Relaxed structures from a DFT study of S substituting for Al at the Σ9 (221)[1-10] symmetric tilt grain boundary in CsCl-type NiAl

They can include metastable forms and reference structures, such as a clean host or a free molecule. Learned potentials proposed many of the starting structures, and made any amorphous part.

A periodic cell (Al83Ni84S), relaxed in r2SCAN with the first 21 atoms held:
168
Lattice="6.075 6.075 0 -6.075 6.075 0 0 0 27.7289" pbc="T T T"
Al -4.05 4.291 0.31
Al 0 4.291 0.31
Al 4.05 4.291 0.31
Ni 0 2.107 1.282
Ni -4.05 6.519 1.345
Ni 0 6.519 1.345
Ni 4.05 6.519 1.345
Ni -2.025 8.182 1.282
Ni 2.025 8.182 1.282
Ni -2.025 4.365 26.165
Ni 2.025 4.366 26.165
Ni 0 10.44 26.165
Ni -4.05 5.968 26.339
Ni 0 5.968 26.339
Ni 4.05 5.968 26.339
Al -2.025 2.268 27.45
Al 2.025 2.268 27.45
Al 0 8.343 27.45
Al 0 0.327 27.491
Al -2.025 6.402 27.491
Al 2.025 6.402 27.491
Al -2.025 5.574 2.285
Al 2.024 5.574 2.285
Al 0 11.65 2.285
Ni -4.052 4.195 2.742
Ni -0.002 4.193 2.745
Ni 4.048 4.194 2.742
Al -0.001 8.8 2.749
Al -2.026 2.725 2.751
Al 2.025 2.725 2.751
Ni -0.001 1.575 3.666
Ni -2.024 7.649 3.664
Ni 2.023 7.649 3.663
Al -4.05 6.246 4.014
Al 0 6.244 4.015
Al 4.049 6.246 4.014
Ni -2.026 4.79 4.537
Ni 2.023 4.789 4.537
Ni -0.001 10.87 4.539
Al -2.026 9.578 5.044
Al 2.025 9.578 5.044
Al -0.001 3.5 5.05
Ni -0.001 8.22 5.446
Ni -2.028 2.143 5.451
Ni 2.026 2.143 5.452
Al -0.001 0.785 5.964
Al -2.025 6.855 5.962
Al 2.024 6.854 5.962
Ni -4.051 5.521 6.42
Ni -0.001 5.516 6.423
Ni 4.05 5.521 6.421
Al -2.025 4.161 6.923
Al 2.022 4.161 6.923
Al -0.002 10.236 6.919
Ni -0.002 2.805 7.423
Ni -2.032 8.878 7.404
Ni 2.027 8.879 7.403
Al -0.002 7.543 7.844
Al -4.054 7.541 7.866
Al 4.049 7.542 7.866
Ni -0.003 0.107 8.369
Ni -2.029 6.187 8.374
Ni 2.025 6.187 8.375
Al -4.049 4.834 8.793
Al -0.003 4.838 8.808
Al 4.043 4.833 8.794
Ni -2.027 3.52 9.32
Ni 2.021 3.519 9.32
Ni -0.003 9.584 9.303
Al -0.004 2.086 9.8
Al -2.038 8.175 9.784
Al 2.031 8.176 9.784
Ni -4.054 6.794 10.205
Ni -0.003 6.84 10.165
Ni 4.047 6.794 10.206
Al -2.024 5.561 10.898
Al 2.017 5.561 10.898
Al -0.004 11.595 10.865
Ni -4.041 4.096 11.101
Ni -0.002 4.077 11.115
Ni 4.036 4.095 11.101
Al -0.004 8.844 11.636
Al -2.017 2.785 11.653
Al 2.009 2.783 11.653
Ni -0.005 1.693 12.329
Ni -2.053 7.764 12.314
Ni 2.045 7.764 12.313
Ni -0.004 6.174 12.471
Ni -4.149 6.136 12.58
Ni 4.14 6.135 12.58
Al -0.004 3.799 13.597
Al -2.019 5.748 13.639
Al 2.011 5.748 13.639
Al -2.054 9.884 13.571
Al 2.045 9.884 13.571
S -0.004 12.025 13.709
Al -3.886 7.874 14.2
Al -0.004 7.886 14.157
Al 3.878 7.874 14.199
Ni -0.004 10.177 15.018
Ni -1.993 3.955 15.134
Ni 1.985 3.956 15.135
Ni -0.004 5.648 15.218
Ni -3.923 5.603 15.315
Ni 3.915 5.603 15.313
Al -0.004 0.555 16.044
Al 1.979 6.65 16.148
Al -1.986 6.651 16.148
Al -0.003 3.371 16.63
Ni -4.061 7.965 16.583
Ni -0.002 8.045 16.568
Ni 4.056 7.965 16.582
Al -2.037 9.464 16.617
Al 2.032 9.463 16.616
Ni -2.018 4.556 17.494
Ni 2.015 4.556 17.496
Ni -0.001 10.657 17.454
Al -4.045 5.944 17.866
Al 4.04 5.944 17.866
Al -0.003 5.964 17.874
Ni -0.002 1.294 18.355
Ni -2.021 7.422 18.387
Ni 2.016 7.422 18.387
Al -2.02 2.611 18.881
Al 2.015 2.611 18.881
Al -0.002 8.711 18.88
Ni -0.002 3.964 19.279
Ni -2.031 10.044 19.291
Ni 2.029 10.043 19.291
Al -2.022 5.326 19.804
Al 2.018 5.326 19.804
Al -0.002 11.391 19.795
Ni -4.053 6.653 20.261
Ni -0.002 6.676 20.263
Ni 4.05 6.654 20.26
Al -0.002 1.931 20.753
Al -2.03 8.014 20.767
Al 2.026 8.014 20.767
Ni -2.022 3.285 21.251
Ni 2.017 3.285 21.251
Ni -0.003 9.365 21.253
Al -4.05 4.621 21.694
Al -0.002 4.626 21.688
Al 4.045 4.622 21.694
Ni -2.028 5.977 22.219
Ni 2.022 5.977 22.219
Ni -0.002 12.047 22.214
Al -4.054 7.326 22.641
Al -0.002 7.329 22.643
Al 4.05 7.326 22.64
Ni -0.002 2.564 23.155
Ni -2.028 8.639 23.161
Ni 2.024 8.638 23.161
Al -2.025 3.977 23.635
Al 2.023 3.977 23.635
Al -0.001 10.051 23.637
Ni -4.052 5.339 24.012
Ni -0.002 5.341 24.011
Ni 4.048 5.339 24.012
Al -0.001 0.512 24.743
Al -2.027 6.587 24.745
Al 2.024 6.586 24.745
Ni -0.002 8.05 24.955
Ni 4.049 8.05 24.953
Ni -4.053 8.05 24.953
Al -0.001 3.293 25.496
Al -2.026 9.367 25.498
Al 2.025 9.367 25.498

A periodic cell (Al83Ni84S), relaxed in r2SCAN with the first 21 atoms held:
168
Lattice="6.075 6.075 0 -6.075 6.075 0 0 0 27.7289" pbc="T T T"
Al -4.05 4.291 0.31
Al 0 4.291 0.31
Al 4.05 4.291 0.31
Ni 0 2.107 1.282
Ni -4.05 6.519 1.345
Ni 0 6.519 1.345
Ni 4.05 6.519 1.345
Ni -2.025 8.182 1.282
Ni 2.025 8.182 1.282
Ni -2.025 4.365 26.165
Ni 2.025 4.366 26.165
Ni 0 10.44 26.165
Ni -4.05 5.968 26.339
Ni 0 5.968 26.339
Ni 4.05 5.968 26.339
Al -2.025 2.268 27.45
Al 2.025 2.268 27.45
Al 0 8.343 27.45
Al 0 0.327 27.491
Al -2.025 6.402 27.491
Al 2.025 6.402 27.491
Al -2.024 5.603 2.291
Al 2.026 5.597 2.292
Al 0 11.675 2.293
Al -2.026 2.746 2.741
Al 2.025 2.746 2.744
Ni -4.051 4.216 2.741
Ni -0.002 4.212 2.744
Ni 4.051 4.212 2.748
Al 0.002 8.822 2.743
Ni -0.003 1.61 3.671
Ni -2.021 7.69 3.674
Ni 2.026 7.681 3.668
Al -4.048 6.281 4.012
Al 0.001 6.278 4.015
Al 4.05 6.276 4.02
Ni -2.024 4.833 4.538
Ni 2.026 4.832 4.546
Ni 0 10.913 4.548
Al 0.002 3.546 5.05
Al 2.024 9.621 5.04
Al -2.021 9.623 5.058
Ni -2.027 2.192 5.443
Ni 2.027 2.189 5.447
Ni 0.003 8.262 5.452
Al 0.001 0.834 5.969
Al -2.023 6.905 5.968
Al 2.028 6.9 5.965
Ni -4.051 5.565 6.416
Ni 0.001 5.567 6.427
Ni 4.056 5.57 6.443
Al -2.025 4.218 6.92
Al 2.033 4.213 6.931
Al -0.001 10.29 6.938
Ni 0.004 2.873 7.413
Ni -2.017 8.935 7.426
Ni 2.021 8.938 7.389
Al -4.05 7.604 7.85
Al 0.005 7.594 7.867
Al 4.053 7.614 7.853
Ni -0.012 0.191 8.382
Ni -2.022 6.242 8.376
Ni 2.041 6.244 8.372
Al -4.061 4.895 8.799
Al 0.013 4.905 8.807
Al 4.061 4.903 8.833
Ni -2.011 3.605 9.312
Ni 2.033 3.588 9.329
Ni -0.002 9.636 9.339
Al 0.005 2.202 9.802
Al -2.02 8.223 9.796
Al 2.034 8.252 9.751
Ni -4.071 6.888 10.157
Ni 0.033 6.872 10.222
Ni 4.063 6.942 10.194
Al -2.038 5.638 10.86
Al 2.067 5.608 10.879
Al -0.007 11.685 10.872
Ni -4.052 4.135 11.11
Ni 4.077 4.094 11.136
Ni 0.019 4.238 11.154
Al 1.996 2.835 11.66
Al -1.986 2.914 11.665
Al 0.03 8.878 11.723
Ni 2.141 7.766 12.156
Ni -0.027 1.725 12.319
Ni -2.091 7.787 12.272
Ni -4.089 6.208 12.464
Ni 4.07 6.173 12.479
Ni -0.014 6.368 12.624
Al 0.004 3.827 13.607
Al -2.113 5.644 13.556
Al 2.047 5.783 13.624
Al 2.029 9.802 13.572
Al -2.125 9.906 13.56
Al -0.007 11.744 13.618
Al -4.157 7.84 14.184
Al 4.08 7.846 14.172
S -0.643 7.737 14.356
Ni -0.027 9.834 15.021
Ni -2.03 3.978 15.149
Ni 2.02 3.971 15.148
Ni -4.132 5.559 15.202
Ni 4.098 5.574 15.23
Ni 0.042 5.656 15.192
Al -0.015 0.537 16.132
Al -2.096 6.508 16.115
Al 2.068 6.524 16.164
Al -0.011 3.356 16.61
Ni -4.069 7.929 16.596
Ni 0.01 7.899 16.573
Ni 4.049 7.941 16.598
Al 2.027 9.392 16.617
Al -2.08 9.414 16.691
Ni -0.014 10.566 17.409
Ni -2.043 4.477 17.538
Ni 1.996 4.49 17.55
Al -4.076 5.882 17.874
Al -0.023 5.887 17.867
Al 4.05 5.894 17.886
Ni -0.006 1.273 18.398
Ni -2.046 7.337 18.354
Ni 2.011 7.346 18.387
Al -2.036 2.549 18.908
Al 2.015 2.55 18.906
Al -0.018 8.64 18.855
Ni -0.012 3.915 19.311
Ni -2.035 9.987 19.3
Ni 2.008 9.981 19.288
Al -2.04 5.275 19.818
Al 2.017 5.28 19.825
Al -0.011 11.338 19.782
Ni -4.07 6.603 20.273
Ni -0.01 6.62 20.26
Ni 4.053 6.606 20.285
Al -0.008 1.891 20.779
Al -2.037 7.963 20.759
Al 2.017 7.966 20.769
Ni -0.01 9.319 21.23
Ni -2.026 3.244 21.267
Ni 2.009 3.246 21.267
Al -4.06 4.577 21.696
Al -0.009 4.591 21.705
Al 4.043 4.577 21.701
Ni -2.036 5.943 22.222
Ni 2.019 5.943 22.229
Ni -0.008 12.009 22.216
Al -0.008 7.297 22.642
Al -4.059 7.29 22.651
Al 4.046 7.291 22.656
Ni -0.004 2.536 23.169
Ni -2.034 8.606 23.161
Ni 2.022 8.607 23.164
Al -2.03 3.953 23.642
Al 2.019 3.951 23.644
Al -0.006 10.019 23.631
Ni -4.061 5.304 24.017
Ni -0.005 5.317 24.022
Ni 4.047 5.302 24.02
Al -0.004 0.491 24.743
Al -2.033 6.568 24.743
Al 2.025 6.569 24.745
Ni -4.058 8.036 24.958
Ni -0.005 8.034 24.956
Ni 4.049 8.038 24.96
Al -0.002 3.275 25.508
Al -2.027 9.346 25.506
Al 2.023 9.348 25.505

A periodic cell (Al83Ni84S), relaxed in r2SCAN with the first 21 atoms held:
168
Lattice="6.075 6.075 0 -6.075 6.075 0 0 0 27.7289" pbc="T T T"
Al -4.05 4.291 0.31
Al 0 4.291 0.31
Al 4.05 4.291 0.31
Ni 0 2.107 1.282
Ni -4.05 6.519 1.345
Ni 0 6.519 1.345
Ni 4.05 6.519 1.345
Ni -2.025 8.182 1.282
Ni 2.025 8.182 1.282
Ni -2.025 4.365 26.165
Ni 2.025 4.366 26.165
Ni 0 10.44 26.165
Ni -4.05 5.968 26.339
Ni 0 5.968 26.339
Ni 4.05 5.968 26.339
Al -2.025 2.268 27.45
Al 2.025 2.268 27.45
Al 0 8.343 27.45
Al 0 0.327 27.491
Al -2.025 6.402 27.491
Al 2.025 6.402 27.491
Al -2.025 5.588 2.285
Al 2.025 5.588 2.284
Al 0 11.663 2.285
Al -2.025 2.739 2.743
Al 2.024 2.738 2.742
Ni -4.052 4.206 2.74
Ni -0.002 4.205 2.74
Ni 4.047 4.206 2.739
Al -0.002 8.814 2.742
Ni 0 1.594 3.663
Ni -2.027 7.67 3.663
Ni 2.023 7.671 3.662
Al -4.051 6.265 4.008
Al -0.001 6.266 4.007
Al 4.049 6.266 4.007
Ni -2.027 4.817 4.535
Ni 2.023 4.818 4.535
Ni -0.002 10.892 4.535
Al -0.002 3.528 5.04
Al -2.027 9.604 5.04
Al 2.023 9.604 5.042
Ni -2.027 2.172 5.439
Ni 2.023 2.172 5.44
Ni -0.002 8.247 5.439
Al -0.002 0.811 5.957
Al -2.027 6.886 5.957
Al 2.023 6.888 5.957
Ni -4.052 5.55 6.416
Ni -0.001 5.551 6.412
Ni 4.047 5.551 6.412
Al -2.028 4.195 6.915
Al 2.022 4.196 6.914
Al -0.003 10.271 6.915
Ni -0.003 2.841 7.399
Ni -2.029 8.916 7.399
Ni 2.021 8.917 7.404
Al -4.053 7.583 7.843
Al -0.004 7.582 7.844
Al 4.047 7.582 7.844
Ni -0.002 0.152 8.366
Ni -2.029 6.227 8.366
Ni 2.022 6.225 8.366
Al -4.054 4.875 8.794
Al -0.004 4.874 8.787
Al 4.046 4.874 8.788
Ni -2.028 3.564 9.305
Ni 2.021 3.566 9.303
Ni -0.005 9.639 9.305
Al -0.005 2.146 9.781
Al -2.03 8.221 9.781
Al 2.02 8.216 9.784
Ni -4.055 6.864 10.162
Ni -0.006 6.854 10.16
Ni 4.046 6.854 10.159
Al -2.028 5.608 10.886
Al 2.02 5.607 10.899
Al -0.007 11.683 10.886
Ni -4.054 4.133 11.102
Ni -0.004 4.145 11.096
Ni 4.046 4.145 11.097
Al -2.03 2.822 11.628
Al 2.02 2.827 11.634
Al -0.005 8.898 11.627
Ni -0.003 1.745 12.319
Ni -2.033 7.821 12.319
Ni 2.019 7.827 12.326
Ni -4.055 6.203 12.467
Ni 0.01 6.22 12.495
Ni 4.03 6.22 12.495
Al 0.023 3.867 13.579
Al -2.028 5.768 13.626
Al -2.057 9.944 13.581
Al 2.019 9.896 13.596
Al -0.008 11.843 13.627
Al 2.02 5.827 13.672
Al -0.127 7.928 14.143
Al 4.164 7.927 14.146
Al -4.055 7.871 14.162
Ni 2.021 3.936 15.123
Ni -2.019 4.003 15.162
Ni -4.055 5.658 15.184
Ni -0.017 10.078 15.162
Ni 0.047 5.674 15.269
Ni 3.988 5.678 15.275
Al 0.007 0.495 16.156
S 2.01 6.443 16.201
Al -2.038 6.569 16.156
Al 0.003 3.334 16.643
Ni -4.05 7.949 16.603
Ni -0.028 7.969 16.587
Ni 4.086 7.976 16.591
Al -2.029 9.407 16.643
Al 2.024 9.504 16.584
Ni -2.028 4.487 17.541
Ni 2.028 4.635 17.469
Ni 0.005 10.562 17.54
Al -4.051 5.912 17.886
Al -0.074 5.92 17.93
Al 4.122 5.922 17.928
Ni 2.023 7.363 18.241
Ni 0.026 1.292 18.411
Ni -2.053 7.367 18.411
Al -2.021 2.55 18.91
Al 2.024 2.623 18.874
Al -0.007 8.626 18.908
Ni -0.004 3.937 19.307
Ni -2.022 10.013 19.305
Ni 2.025 9.975 19.276
Al -2.049 5.279 19.834
Al 2.023 5.3 19.818
Al 0.021 11.354 19.833
Ni -0.022 6.609 20.304
Ni 4.069 6.608 20.304
Ni -4.052 6.654 20.279
Al 2.023 7.96 20.736
Al 0 1.912 20.783
Al -2.028 7.988 20.783
Ni -2.038 3.244 21.265
Ni 2.023 3.263 21.255
Ni 0.009 9.319 21.264
Al -4.052 4.589 21.696
Al -0.008 4.586 21.712
Al 4.054 4.586 21.712
Ni -2.035 5.952 22.231
Ni 2.022 5.951 22.215
Ni 0.005 12.027 22.231
Al -4.052 7.31 22.655
Al -0.001 7.3 22.659
Al 4.047 7.299 22.66
Ni -0.003 2.541 23.175
Ni -2.026 8.617 23.174
Ni 2.023 8.613 23.16
Al -2.029 3.956 23.643
Al 2.023 3.96 23.64
Al 0.002 10.031 23.643
Ni -4.052 5.322 24.013
Ni -0.001 5.315 24.023
Ni 4.048 5.313 24.024
Al -0.001 0.498 24.75
Al -2.027 6.573 24.749
Al 2.024 6.573 24.745
Ni -4.052 8.043 24.962
Ni 0 8.04 24.962
Ni 4.045 8.04 24.962
Al -0.001 3.278 25.509
Al -2.025 9.352 25.509
Al 2.025 9.356 25.503

A periodic cell (Al83Ni84S), relaxed in r2SCAN with the first 21 atoms held:
168
Lattice="6.075 6.075 0 -6.075 6.075 0 0 0 27.7289" pbc="T T T"
Al -4.05 4.291 0.31
Al 0 4.291 0.31
Al 4.05 4.291 0.31
Ni 0 2.107 1.282
Ni -4.05 6.519 1.345
Ni 0 6.519 1.345
Ni 4.05 6.519 1.345
Ni -2.025 8.182 1.282
Ni 2.025 8.182 1.282
Ni -2.025 4.365 26.165
Ni 2.025 4.366 26.165
Ni 0 10.44 26.165
Ni -4.05 5.968 26.339
Ni 0 5.968 26.339
Ni 4.05 5.968 26.339
Al -2.025 2.268 27.45
Al 2.025 2.268 27.45
Al 0 8.343 27.45
Al 0 0.327 27.491
Al -2.025 6.402 27.491
Al 2.025 6.402 27.491
Al -2.026 5.58 2.283
Al 2.025 5.588 2.281
Al 0.001 11.655 2.283
Al -2.022 2.734 2.743
Al 2.025 2.733 2.743
Ni -4.052 4.198 2.742
Ni 0.002 4.204 2.735
Ni 4.045 4.204 2.735
Al -0.004 8.809 2.744
Ni 0.006 1.581 3.661
Ni -2.032 7.657 3.662
Ni 2.025 7.672 3.662
Al -4.05 6.25 4.016
Al 0 6.262 4.002
Al 4.049 6.262 4.002
Ni -2.024 4.805 4.535
Ni 2.024 4.815 4.527
Ni -0.004 10.881 4.536
Al 0.003 3.518 5.028
Al -2.029 9.593 5.029
Al 2.024 9.599 5.049
Ni -2.021 2.166 5.436
Ni 2.024 2.157 5.441
Ni -0.006 8.24 5.437
Al 0.002 0.792 5.953
Al -2.028 6.867 5.954
Al 2.024 6.886 5.951
Ni -4.051 5.533 6.449
Ni 0.005 5.539 6.399
Ni 4.044 5.539 6.399
Al -2.025 4.18 6.92
Al 2.024 4.182 6.899
Al -0.003 10.255 6.921
Ni 0.011 2.819 7.374
Ni -2.04 8.894 7.375
Ni 2.022 8.919 7.417
Al -0.006 7.573 7.831
Al 4.051 7.574 7.831
Al -4.052 7.562 7.853
Ni 2.024 6.206 8.345
Ni 0.006 0.132 8.364
Ni -2.037 6.205 8.365
Al -0.005 4.845 8.766
Al 4.05 4.845 8.767
Al -4.053 4.865 8.861
Ni 2.023 3.542 9.283
Ni -2.031 3.555 9.314
Ni 0 9.629 9.315
Al -0.005 2.134 9.764
Al -2.026 8.208 9.764
Al 2.021 8.208 9.77
Ni -0.006 6.815 10.114
Ni 4.051 6.817 10.115
Ni -4.053 6.897 10.208
Al -2.032 5.591 10.879
Al 2.022 5.588 10.855
Al -0.001 11.666 10.878
Ni -0.015 4.132 11.087
Ni 4.061 4.13 11.088
Ni -4.053 4.06 11.209
Al -1.993 2.727 11.601
Al 2.021 2.878 11.634
Al -0.04 8.799 11.6
Ni 2.022 7.721 12.198
Ni 0.058 1.725 12.301
Ni -2.093 7.8 12.303
Ni -4.055 6.127 12.519
Ni -0.002 6.223 12.454
Ni 4.043 6.223 12.453
Al -0.012 3.836 13.57
Al -1.984 5.826 13.649
Al 2.021 5.774 13.619
Al -2.023 9.911 13.57
S -4.059 4.118 13.686
Al -0.051 11.903 13.65
Al -4.054 7.906 14.159
Al -0.079 7.862 14.184
Al 4.116 7.862 14.183
Ni -2.109 3.995 15.108
Ni 2.02 4.004 15.14
Ni 0.074 10.069 15.108
Ni -0.017 5.641 15.212
Ni 4.058 5.641 15.213
Ni -4.055 5.706 15.257
Al 2.021 6.602 16.137
Al -0.01 0.536 16.165
Al -2.023 6.61 16.165
Al -0.019 3.375 16.582
Ni -4.053 7.987 16.601
Ni 0.004 7.974 16.593
Ni 4.04 7.975 16.593
Al -2.013 9.449 16.582
Al 2.021 9.403 16.765
Ni -2.018 4.517 17.513
Ni 2.023 4.51 17.512
Ni -0.013 10.593 17.513
Al -4.054 5.926 17.879
Al 0.001 5.919 17.875
Al 4.041 5.919 17.876
Ni -0.012 1.305 18.402
Ni 2.021 7.339 18.408
Ni -2.02 7.38 18.402
Al -2.039 2.582 18.905
Al 2.022 2.581 18.905
Al 0.007 8.657 18.904
Ni -0.01 3.932 19.294
Ni -2.02 10.007 19.294
Ni 2.022 10.025 19.323
Al -2.026 5.299 19.816
Al 2.022 5.285 19.82
Al -0.005 11.374 19.816
Ni -4.053 6.633 20.282
Ni -0.002 6.63 20.28
Ni 4.046 6.631 20.279
Al -0.006 1.913 20.781
Al -2.025 7.988 20.781
Al 2.022 7.986 20.781
Ni -2.031 3.266 21.268
Ni 2.022 3.261 21.262
Ni 0 9.341 21.267
Al -4.053 4.603 21.713
Al -0.003 4.597 21.703
Al 4.047 4.597 21.703
Ni -2.025 5.956 22.229
Ni 2.021 5.952 22.228
Ni -0.007 12.031 22.229
Al -4.053 7.308 22.655
Al -0.001 7.306 22.655
Al 4.046 7.306 22.655
Ni -0.005 2.546 23.171
Ni -2.025 8.621 23.171
Ni 2.022 8.62 23.172
Al -2.028 3.961 23.645
Al 2.023 3.959 23.643
Al -0.001 10.036 23.645
Ni -4.052 5.322 24.023
Ni -0.002 5.317 24.022
Ni 4.047 5.317 24.022
Al -0.003 0.501 24.747
Al -2.026 6.577 24.748
Al 2.023 6.575 24.747
Ni -4.053 8.042 24.962
Ni -0.002 8.043 24.962
Ni 4.046 8.042 24.962
Al -0.001 3.279 25.508
Al -2.026 9.354 25.508
Al 2.024 9.355 25.509

A periodic cell (Al83Ni84S), relaxed in r2SCAN with the first 21 atoms held:
168
Lattice="6.075 6.075 0 -6.075 6.075 0 0 0 27.7289" pbc="T T T"
Al -4.05 4.291 0.31
Al 0 4.291 0.31
Al 4.05 4.291 0.31
Ni 0 2.107 1.282
Ni -4.05 6.519 1.345
Ni 0 6.519 1.345
Ni 4.05 6.519 1.345
Ni -2.025 8.182 1.282
Ni 2.025 8.182 1.282
Ni -2.025 4.365 26.165
Ni 2.025 4.366 26.165
Ni 0 10.44 26.165
Ni -4.05 5.968 26.339
Ni 0 5.968 26.339
Ni 4.05 5.968 26.339
Al -2.025 2.268 27.45
Al 2.025 2.268 27.45
Al 0 8.343 27.45
Al 0 0.327 27.491
Al -2.025 6.402 27.491
Al 2.025 6.402 27.491
Al -2.025 5.578 2.279
Al 2.025 5.577 2.278
Al 0 11.657 2.281
Al -2.026 2.731 2.74
Al 2.025 2.731 2.742
Ni -4.053 4.2 2.733
Ni -0.002 4.2 2.735
Ni 4.05 4.199 2.733
Al 0 8.806 2.741
Ni -0.001 1.588 3.662
Ni -2.023 7.654 3.655
Ni 2.022 7.653 3.654
Al -4.051 6.254 4.001
Al -0.001 6.252 4.007
Al 4.051 6.253 4.001
Ni -2.027 4.799 4.524
Ni 2.025 4.8 4.525
Ni -0.001 10.877 4.53
Al 0 3.518 5.034
Al -2.024 9.588 5.025
Al 2.023 9.587 5.024
Ni -2.025 2.158 5.43
Ni 2.024 2.159 5.43
Ni -0.001 8.23 5.436
Al 0 0.792 5.948
Al -2.028 6.859 5.944
Al 2.026 6.859 5.944
Ni -4.057 5.524 6.403
Ni -0.001 5.529 6.419
Ni 4.056 5.524 6.403
Al -2.025 4.178 6.906
Al 2.023 4.178 6.907
Al -0.001 10.239 6.919
Ni -0.002 2.836 7.391
Ni -2.039 8.883 7.361
Ni 2.036 8.882 7.359
Al -4.066 7.555 7.816
Al -0.002 7.561 7.836
Al 4.063 7.555 7.816
Ni -0.001 0.114 8.359
Ni -2.027 6.199 8.356
Ni 2.025 6.201 8.356
Al -4.043 4.832 8.773
Al 4.04 4.833 8.775
Al -0.001 4.879 8.809
Ni -2.008 3.538 9.296
Ni 2.006 3.538 9.297
Ni -0.002 9.64 9.361
Al -2.092 8.196 9.708
Al 2.088 8.198 9.709
Al -0.001 2.124 9.771
Ni -4.056 6.816 10.115
Ni 4.056 6.818 10.115
Ni 0.001 6.925 10.215
Al -2.038 5.559 10.883
Al 2.035 5.559 10.883
Al -0.001 11.747 10.896
Ni -4.069 4.116 11.111
Ni -0.001 4.092 11.092
Ni 4.072 4.112 11.115
S -0.012 8.782 11.389
Al -2.06 2.76 11.633
Al 2.05 2.759 11.631
Ni -1.872 7.848 12.267
Ni 1.855 7.851 12.265
Ni -0.006 1.76 12.354
Ni -0.005 6.099 12.509
Ni -4.04 6.241 12.458
Ni 4.027 6.242 12.457
Al -0.005 3.849 13.597
Al -2.04 5.816 13.647
Al 2.029 5.818 13.647
Al -2.063 9.925 13.636
Al 2.05 9.925 13.634
Al -0.007 11.851 13.625
Al -4.104 7.906 14.191
Al -0.007 7.916 14.171
Al 4.094 7.906 14.192
Ni -0.006 10.083 15.148
Ni -2.026 4.017 15.166
Ni 2.015 4.017 15.166
Ni -4.047 5.691 15.216
Ni -0.005 5.683 15.216
Ni 4.036 5.691 15.218
Al -0.005 0.52 16.156
Al -2.027 6.606 16.166
Al 2.017 6.607 16.167
Al -0.004 3.376 16.623
Ni -4.051 7.987 16.617
Ni -0.004 7.986 16.62
Ni 4.044 7.988 16.618
Al -2.03 9.455 16.623
Al 2.02 9.456 16.623
Ni -2.028 4.52 17.542
Ni 2.021 4.521 17.542
Ni -0.004 10.588 17.532
Al -4.056 5.923 17.881
Al -0.005 5.923 17.881
Al 4.046 5.923 17.881
Ni -0.004 1.295 18.408
Ni -2.031 7.368 18.416
Ni 2.022 7.368 18.416
Al -2.028 2.584 18.916
Al 2.02 2.584 18.915
Al -0.004 8.659 18.917
Ni -0.003 3.94 19.315
Ni -2.029 10.014 19.314
Ni 2.022 10.014 19.313
Al -2.029 5.299 19.832
Al 2.022 5.299 19.832
Al -0.004 11.373 19.826
Ni -4.053 6.635 20.286
Ni -0.003 6.635 20.285
Ni 4.047 6.635 20.286
Al -0.004 1.914 20.787
Al -2.028 7.99 20.789
Al 2.021 7.99 20.789
Ni -2.029 3.267 21.274
Ni 2.021 3.267 21.273
Ni -0.004 9.343 21.273
Al -4.054 4.601 21.712
Al -0.003 4.602 21.713
Al 4.046 4.601 21.713
Ni -2.029 5.957 22.236
Ni 2.021 5.957 22.236
Ni -0.004 12.032 22.233
Al -4.053 7.306 22.662
Al -0.003 7.308 22.661
Al 4.047 7.307 22.661
Ni -0.003 2.546 23.175
Ni -2.028 8.621 23.176
Ni 2.023 8.621 23.176
Al -2.027 3.961 23.65
Al 2.022 3.961 23.649
Al -0.002 10.036 23.649
Ni -4.053 5.316 24.028
Ni -0.003 5.318 24.027
Ni 4.047 5.316 24.028
Al -0.002 0.502 24.75
Al -2.028 6.577 24.75
Al 2.023 6.577 24.75
Ni -4.053 8.043 24.965
Ni -0.003 8.043 24.965
Ni 4.047 8.043 24.965
Al -0.001 3.278 25.512
Al -2.026 9.352 25.513
Al 2.024 9.351 25.513
